Relaxed structures: Fm-3m Al(100) on Cmcm CaTi2O4(001)

11 cells of Al(100) on 6 of CaTi2O4(001), with [012] along [510]; the film is strained by +2.4% and +0.3% in the plane and −1.3% along its normal. The learned potential PET-MAD placed the film on the substrate, for up to three pairs of terminations. DFT then relaxed up to 6 Å on each side of the interface, with the rest of the substrate held and the rest of the film rigid, and the same atoms of each slab alone.

The interface (Al66Ca18O72Ti36), relaxed in r2SCAN+rVV10:
192
Lattice="7.6752 4.8498 0 -3.0701 9.6996 0 0 0 40.32" pbc="T T F"
Ca 0.004 1.045 7.478
O 0.002 4.346 7.452
O 3.073 4.346 7.452
O 6.143 4.346 7.452
Ca -1.531 5.895 7.478
Ca 1.539 5.895 7.478
Ca 4.609 5.895 7.478
O -1.533 9.196 7.452
O 1.538 9.196 7.452
O 4.608 9.196 7.452
Ca 0.004 10.745 7.478
Ca 3.074 10.745 7.478
O 1.537 2.244 8.715
O 0.002 7.094 8.715
O 3.072 7.094 8.715
O 6.142 7.094 8.715
O 1.537 11.944 8.715
O 4.607 11.944 8.715
Ti 0.005 3.652 9.161
Ti 3.075 3.652 9.161
Ti -1.53 8.502 9.161
Ti 1.54 8.502 9.161
Ti 4.61 8.502 9.161
Ti 3.075 13.352 9.161
O -1.532 4.849 9.855
O 1.538 4.849 9.855
O 4.608 4.849 9.855
O -3.067 9.698 9.855
O 0.003 9.698 9.855
O 3.073 9.698 9.855
Ti 1.537 1.206 10.497
Ti 0.002 6.056 10.497
Ti 3.072 6.056 10.497
Ti 6.142 6.056 10.497
Ti 1.537 10.906 10.497
Ti 4.607 10.906 10.497
O 0.001 2.586 10.898
O 3.071 2.586 10.898
O -1.534 7.436 10.898
O 1.536 7.436 10.898
O 4.606 7.436 10.898
O 3.071 12.285 10.898
Ca 1.535 3.679 12.327
Ca 4.605 3.679 12.327
O 0 5.444 12.327
O 3.07 5.444 12.327
O 6.14 5.444 12.327
Ca 0 8.528 12.327
Ca 3.07 8.528 12.327
Ca 6.14 8.528 12.327
O -1.535 10.293 12.327
O 1.535 10.294 12.327
O 4.605 10.293 12.327
Ca 4.605 13.378 12.327
O 0 2.589 13.762
O 3.07 2.589 13.762
O -1.535 7.438 13.762
O 1.535 7.438 13.762
O 4.605 7.438 13.762
O 3.07 12.288 13.762
Ti 1.535 1.2 14.191
Ti 0 6.05 14.191
Ti 3.07 6.05 14.191
Ti 6.14 6.05 14.191
Ti 1.535 10.9 14.191
Ti 4.605 10.9 14.191
O 0 0 14.833
O -1.535 4.85 14.833
O 1.535 4.85 14.833
O 4.605 4.85 14.833
O 0 9.7 14.833
O 3.07 9.7 14.833
Ti 0 3.65 15.476
Ti 3.07 3.65 15.476
Ti -1.535 8.499 15.476
Ti 1.535 8.499 15.476
Ti 4.605 8.499 15.476
Ti 3.07 13.349 15.476
O 1.535 2.261 15.905
O 0 7.111 15.905
O 3.07 7.111 15.905
O 6.14 7.111 15.905
O 1.535 11.961 15.905
O 4.605 11.961 15.905
O -0.001 4.235 17.32
O 3.065 4.253 17.292
O 6.138 4.289 17.277
O -1.531 9.126 17.286
O 1.536 9.107 17.299
O 4.606 9.123 17.276
Ca -0.002 1.197 17.375
Ca -1.524 6.023 17.382
Ca 1.53 6.009 17.379
Ca 4.592 6.032 17.377
Ca 0.011 10.873 17.364
Ca 3.071 10.883 17.381
O 1.54 2.306 18.79
O 0.029 7.155 18.791
O 3.04 7.17 18.788
O 6.14 7.159 18.793
O 1.527 12.006 18.774
O 4.615 12.014 18.768
Ti -0.014 3.643 19.25
Ti 3.073 3.652 19.196
Ti -1.526 8.513 19.175
Ti 1.534 8.506 19.201
Ti 4.612 8.545 19.159
Ti 3.068 13.39 19.167
O -1.535 4.947 19.636
O 4.55 4.957 19.598
O 0.03 9.797 19.64
O 3.085 9.796 19.627
O 0.003 0.097 19.653
O 1.546 4.919 19.66
Ti 1.557 1.167 20.435
Ti 0.016 6.043 20.53
Ti 6.05 6.027 20.512
Ti 3.036 6.078 20.545
Ti 1.576 10.881 20.531
Ti 4.616 10.905 20.539
O 4.565 7.527 20.82
O 3.064 12.315 20.789
O 3.106 2.589 20.89
O -1.519 7.488 20.854
O -0.007 2.422 21.018
O 1.503 7.477 20.999
Al 3.229 13.29 22.321
Al 4.575 8.063 22.538
Al -1.899 7.694 22.625
Al 3.517 2.84 22.661
Al 1.513 8.194 22.702
Al -0.11 2.442 22.843
Al -1.239 5.06 22.814
Al 4.451 5.378 22.808
Al 1.591 4.841 22.945
Al -0.686 10.073 23.023
Al 3.208 10.446 23.011
Al 0.099 0.187 24.671
Al 1.926 2.462 24.815
Al 5.573 6.811 24.855
Al -0.603 8.171 24.911
Al 1.172 10.38 24.922
Al 2.957 12.543 24.907
Al 1.564 6.481 24.982
Al 3.368 8.586 24.953
Al 5.22 10.823 24.996
Al -0.238 4.211 25.053
Al 3.708 4.59 25.099
Al -0.053 2.159 26.829
Al -0.911 10.165 26.833
Al 4.993 12.839 26.841
Al 3.998 2.6 26.879
Al 1.757 4.403 26.944
Al 5.82 4.861 26.858
Al -0.445 6.213 26.912
Al 3.573 6.619 26.893
Al 1.35 8.439 26.909
Al 5.399 8.812 26.899
Al 3.194 10.593 26.916
Al 0.164 0.233 28.864
Al 1.978 2.438 28.864
Al -0.255 4.201 28.864
Al 3.792 4.642 28.864
Al 1.559 6.406 28.864
Al 5.606 6.847 28.864
Al -0.674 8.169 28.864
Al 3.373 8.61 28.864
Al 1.141 10.374 28.864
Al 5.188 10.815 28.864
Al 2.955 12.578 28.864
Al -0.044 2.217 30.855
Al 4.002 2.658 30.855
Al 1.77 4.421 30.855
Al 5.817 4.862 30.855
Al -0.463 6.185 30.855
Al 3.584 6.626 30.855
Al 1.351 8.389 30.855
Al 5.398 8.83 30.855
Al -0.882 10.153 30.855
Al 3.165 10.594 30.855
Al 4.979 12.798 30.855
Al 0.166 0.231 32.865
Al 1.98 2.436 32.865
Al -0.253 4.199 32.865
Al 3.794 4.64 32.865
Al 1.562 6.404 32.865
Al 5.609 6.845 32.865
Al -0.671 8.167 32.865
Al 3.376 8.608 32.865
Al 1.143 10.372 32.865
Al 5.19 10.813 32.865
Al 2.957 12.576 32.865

The strained slab of Fm-3m Al(100) alone (Al66), relaxed in r2SCAN+rVV10:
66
Lattice="7.6752 4.8498 0 -3.0701 9.6996 0 0 0 23.04" pbc="T T F"
Al -0.037 2.18 6.582
Al 4.01 2.621 6.582
Al 1.777 4.385 6.582
Al 5.824 4.826 6.582
Al -0.456 6.148 6.582
Al 3.591 6.589 6.582
Al 1.358 8.353 6.582
Al 5.405 8.794 6.582
Al -0.874 10.116 6.582
Al 3.173 10.557 6.582
Al 4.987 12.762 6.582
Al 0.172 0.197 8.565
Al 1.987 2.401 8.565
Al -0.246 4.165 8.565
Al 3.801 4.606 8.565
Al 1.568 6.369 8.565
Al 5.615 6.81 8.565
Al -0.665 8.133 8.565
Al 3.382 8.573 8.565
Al 1.149 10.337 8.565
Al 5.196 10.778 8.565
Al 2.964 12.541 8.565
Al -0.037 2.181 10.53
Al 4.01 2.622 10.53
Al 1.777 4.385 10.53
Al 5.824 4.826 10.53
Al -0.456 6.149 10.53
Al 3.591 6.59 10.53
Al 1.358 8.353 10.53
Al 5.405 8.794 10.53
Al -0.875 10.117 10.53
Al 3.172 10.558 10.53
Al 4.987 12.762 10.53
Al 0.171 0.197 12.519
Al 1.985 2.402 12.519
Al -0.247 4.165 12.519
Al 3.8 4.606 12.519
Al 1.567 6.37 12.519
Al 5.614 6.811 12.519
Al -0.666 8.133 12.519
Al 3.381 8.574 12.519
Al 1.148 10.338 12.519
Al 5.195 10.778 12.519
Al 2.962 12.542 12.519
Al -0.037 2.181 14.511
Al 4.01 2.622 14.511
Al 1.777 4.385 14.511
Al 5.824 4.826 14.511
Al -0.456 6.149 14.511
Al 3.591 6.59 14.511
Al 1.359 8.353 14.511
Al 5.405 8.794 14.511
Al -0.874 10.117 14.511
Al 3.173 10.558 14.511
Al 4.987 12.762 14.511
Al 0.174 0.195 16.521
Al 1.988 2.4 16.521
Al -0.245 4.163 16.521
Al 3.802 4.604 16.521
Al 1.569 6.368 16.521
Al 5.616 6.809 16.521
Al -0.664 8.131 16.521
Al 3.383 8.572 16.521
Al 1.15 10.336 16.521
Al 5.197 10.777 16.521
Al 2.965 12.54 16.521

The interface (Al66Ca18O72Ti36), relaxed in r2SCAN+rVV10:
192
Lattice="7.6752 4.8498 0 -3.0701 9.6996 0 0 0 40.32" pbc="T T F"
O -0.002 2.514 6.895
O 3.068 2.514 6.895
O -1.537 7.363 6.895
O 1.533 7.363 6.895
O 4.603 7.363 6.895
O 3.068 12.213 6.895
Ti 1.534 1.379 7.475
Ti -0.001 6.229 7.475
Ti 3.069 6.229 7.475
Ti 6.139 6.229 7.475
Ti 1.534 11.078 7.475
Ti 4.604 11.078 7.475
O -0.001 0.096 7.973
O -1.536 4.946 7.973
O 1.534 4.946 7.973
O 4.604 4.946 7.973
O -0.001 9.796 7.973
O 3.069 9.796 7.973
Ti 0.002 3.697 8.516
Ti 3.072 3.697 8.516
Ti -1.533 8.547 8.516
Ti 1.537 8.547 8.516
Ti 4.607 8.547 8.516
Ti 3.072 13.396 8.516
O 1.535 2.293 9.081
O 0 7.143 9.081
O 3.07 7.143 9.081
O 6.14 7.143 9.081
O 1.535 11.993 9.081
O 4.605 11.993 9.081
O -0.001 4.255 10.425
O 3.069 4.255 10.425
O 6.139 4.255 10.425
O -1.536 9.105 10.425
O 1.534 9.105 10.425
O 4.604 9.105 10.425
Ca 0.001 1.144 10.461
Ca -1.534 5.994 10.461
Ca 1.536 5.994 10.461
Ca 4.606 5.994 10.461
Ca 0.001 10.843 10.461
Ca 3.071 10.843 10.461
O 1.535 2.261 11.851
O 0 7.111 11.851
O 3.07 7.111 11.851
O 6.14 7.111 11.851
O 1.535 11.961 11.851
O 4.605 11.961 11.851
Ti 0 3.65 12.28
Ti 3.07 3.65 12.28
Ti -1.535 8.499 12.28
Ti 1.535 8.499 12.28
Ti 4.605 8.499 12.28
Ti 3.07 13.349 12.28
O 0 0 12.923
O -1.535 4.85 12.923
O 1.535 4.85 12.923
O 4.605 4.85 12.923
O 0 9.7 12.923
O 3.07 9.7 12.923
Ti 1.535 1.2 13.565
Ti 0 6.05 13.565
Ti 3.07 6.05 13.565
Ti 6.14 6.05 13.565
Ti 1.535 10.9 13.565
Ti 4.605 10.9 13.565
O 0 2.589 13.994
O 3.07 2.589 13.994
O -1.535 7.438 13.994
O 1.535 7.438 13.994
O 4.605 7.438 13.994
O 3.07 12.288 13.994
Ca 1.535 3.679 15.43
Ca 4.605 3.679 15.43
O 0 5.444 15.43
O 3.07 5.444 15.43
O 6.14 5.444 15.43
Ca 0 8.528 15.43
Ca 3.07 8.528 15.43
Ca 6.14 8.528 15.43
O -1.535 10.293 15.43
O 1.535 10.294 15.43
O 4.605 10.293 15.43
Ca 4.605 13.378 15.43
O -0.007 2.542 16.848
O 3.075 2.539 16.842
O -1.532 7.394 16.848
O 3.069 12.244 16.84
O 1.541 7.393 16.853
O 4.6 7.397 16.853
Ti 1.538 1.202 17.268
Ti 0.008 6.053 17.274
Ti 3.071 6.058 17.273
Ti 6.128 6.06 17.269
Ti 1.542 10.899 17.269
Ti 4.599 10.9 17.273
O 1.538 4.782 17.79
O 4.602 4.784 17.785
O 0.014 9.639 17.804
O 3.069 9.628 17.782
O 6.131 9.64 17.794
O 4.6 14.496 17.804
Ti 3.075 3.643 18.591
Ti -0.009 3.652 18.595
Ti -1.529 8.495 18.586
Ti 1.55 8.481 18.629
Ti 4.593 8.499 18.628
Ti 3.065 13.341 18.589
O 1.535 2.238 19.029
O 0.019 7.087 19.044
O 6.125 7.089 19.044
O 1.538 11.937 19.028
O 4.599 11.946 19.025
O 3.071 7.079 19.061
O -0.02 4.409 20.196
O 3.084 4.386 20.198
O 6.136 4.383 20.205
O -1.531 9.237 20.203
O 1.561 9.294 20.198
O 4.585 9.313 20.197
Ca 0.003 1.117 20.474
Ca -1.536 6.029 20.538
Ca -0.009 10.828 20.507
Ca 1.54 5.925 20.602
Ca 4.618 5.963 20.586
Ca 3.061 10.92 20.614
Al 1.51 3.389 23.465
Al 5.542 3.879 23.473
Al 3.29 5.655 23.539
Al 1.031 7.414 23.504
Al 5.127 7.85 23.486
Al -1.171 9.196 23.49
Al 0.711 11.37 23.539
Al 4.7 11.788 23.483
Al -0.344 1.237 23.577
Al -0.692 5.187 23.553
Al 2.895 9.57 23.576
Al 3.519 3.652 25.445
Al 4.492 13.779 25.444
Al 1.714 1.449 25.471
Al -0.519 3.214 25.463
Al 1.29 5.41 25.466
Al 5.32 5.856 25.472
Al -0.956 7.188 25.457
Al 3.102 7.613 25.476
Al 0.857 9.378 25.466
Al 4.923 9.82 25.464
Al 2.697 11.598 25.47
Al -0.318 1.223 27.421
Al 1.497 3.433 27.427
Al 5.546 3.873 27.423
Al -0.735 5.199 27.425
Al 3.311 5.629 27.436
Al 1.076 7.399 27.425
Al 5.125 7.842 27.427
Al -1.159 9.16 27.425
Al 2.891 9.604 27.422
Al 0.66 11.37 27.426
Al 4.707 11.809 27.433
Al 1.706 1.447 29.402
Al -0.527 3.211 29.402
Al 3.52 3.652 29.402
Al 1.287 5.415 29.402
Al 5.334 5.856 29.402
Al -0.946 7.179 29.402
Al 3.101 7.62 29.402
Al 0.868 9.383 29.402
Al 4.915 9.824 29.402
Al 2.683 11.588 29.402
Al 4.497 13.792 29.402
Al -0.317 1.226 31.393
Al 1.497 3.431 31.393
Al 5.544 3.872 31.393
Al -0.735 5.194 31.393
Al 3.312 5.635 31.393
Al 1.079 7.399 31.393
Al 5.126 7.84 31.393
Al -1.154 9.162 31.393
Al 2.893 9.603 31.393
Al 0.66 11.367 31.393
Al 4.707 11.808 31.393
Al 1.708 1.445 33.403
Al -0.525 3.209 33.403
Al 3.522 3.65 33.403
Al 1.289 5.413 33.403
Al 5.336 5.854 33.403
Al -0.943 7.177 33.403
Al 3.103 7.618 33.403
Al 0.871 9.381 33.403
Al 4.918 9.822 33.403
Al 2.685 11.586 33.403
Al 4.499 13.79 33.403
